Relaxed surfaces of Co5Pt4 (Cmcm)

Miller indices refer to the conventional cell with roughly a = 8.0 Å, b = 4.6 Å, c = 13.1 Å. A slab's termination, or an adsorbate's site, needn't be the most stable one. Unless it was free, the lattice is the bulk crystal's, which may come from another functional.

A (001) slab (10 Co and 8 Pt atoms, net moment 22.3 μB), relaxed in RPBE:
18
Lattice="4.6681 0 0 2.334 4.0508 0 0 0 24.8685" pbc="T T F"
Pt 1.529 1.35 7.105
Pt 3.863 2.701 7.105
Co 3.862 0 7.203
Co 0.691 0 9.178
Co 3.12 1.293 9.178
Co 5.454 2.758 9.178
Co 3.869 0 11.235
Pt 1.531 1.342 11.261
Pt 3.865 2.709 11.261
Co 0.799 0 13.634
Pt 3.137 1.342 13.607
Pt 5.471 2.709 13.607
Co 3.977 0 15.691
Co 1.548 1.293 15.69
Co 3.882 2.758 15.69
Co 0.806 0 17.665
Pt 3.139 1.35 17.764
Pt 5.473 2.701 17.764
